Relaxed point defects in Sm2Hf2O7 (Fd-3m)

Each is one defect in a periodic cell, named by the atoms that it adds and removes. Nearby atoms may have rearranged, and its site needn't be the most stable one. Unless it was free, the lattice is the bulk crystal's, which may come from another functional.

O in place of one Hf atom (Hf15O57Sm16, charge -3, atomic moments summing to 0.9 μB), loosely relaxed in r2SCAN:
88
Lattice="0 10.5818 0 -10.5818 0 0 0 0 10.5818" pbc="T T T"
Hf -10.572 5.263 0.011
Sm -2.681 8.005 0.039
Sm -7.866 2.776 0.183
O -1.286 3.928 0.866
O -6.655 9.305 0.858
O -9.274 1.324 1.28
O -1.783 1.35 1.346
O -6.167 1.364 1.309
O -3.996 3.546 1.269
O -9.215 4.417 1.347
O -7.04 6.584 1.272
O -3.965 6.636 1.285
O -0.865 6.643 1.252
O -9.262 8.829 1.283
O -3.943 9.708 1.253
O -1.352 9.254 1.733
O -6.593 4 1.845
Sm -7.904 0.035 2.607
Sm -0.08 2.566 2.643
Hf -0.02 7.943 2.59
Hf -2.677 10.575 2.637
Hf -5.214 2.728 2.715
Sm -2.747 5.282 2.725
Hf -7.867 5.364 2.743
Sm -5.307 7.838 2.757
O -4.017 1.259 3.518
O -9.342 6.594 3.489
O -1.305 0.842 3.918
O -4.13 3.887 3.889
O -6.749 6.509 3.926
O -9.674 9.269 3.915
O -6.644 9.331 3.946
O -6.604 1.831 3.957
O -1.268 3.961 3.96
O -1.268 7.078 3.975
O -3.562 9.298 3.964
O -8.735 4.046 4.054
O -3.871 6.7 4.099
O -9.275 1.351 4.383
Hf -2.708 7.876 5.21
Sm -8.04 7.954 5.161
Hf -7.876 2.67 5.33
Sm -2.754 2.753 5.299
Sm -10.567 5.276 5.254
Hf -10.581 10.575 5.268
Sm -5.302 10.577 5.269
O -1.351 9.252 6.091
O -5.184 6.296 6.294
O -7.107 1.142 6.488
O -6.735 3.789 6.532
O -3.984 1.273 6.6
O -0.89 1.275 6.615
O -9.331 3.483 6.59
O -9.249 6.573 6.602
O -1.832 6.598 6.576
O -3.945 8.879 6.586
O -9.291 9.642 6.581
O -3.872 4.102 6.728
O -6.431 6.554 6.731
O -1.266 3.985 7.046
O -6.619 9.147 7.007
Sm -2.61 10.523 7.806
Hf -0.032 2.597 7.93
Sm -5.249 2.71 7.91
Sm -8.053 5.035 7.894
Hf -2.684 5.237 7.87
Hf -5.209 7.922 7.915
Hf -7.927 10.504 7.884
Sm -10.567 7.821 7.975
O -9.313 1.211 8.724
O -3.905 6.625 8.857
O -6.634 0.806 9.211
O -1.244 6.072 9.173
O -8.861 9.193 9.221
O -1.316 9.228 9.22
O -4.407 9.257 9.217
O -1.335 1.74 9.259
O -9.666 3.88 9.286
O -6.607 3.976 9.346
O -3.53 4.014 9.314
O -6.52 7.117 9.294
O -3.981 1.337 9.711
O -9.234 6.575 9.692
Sm -5.245 5.352 10.535
Sm -10.506 10.564 10.463
Hf -5.317 0.028 10.56
Hf -2.665 2.65 10.579
Hf -7.902 7.909 10.563
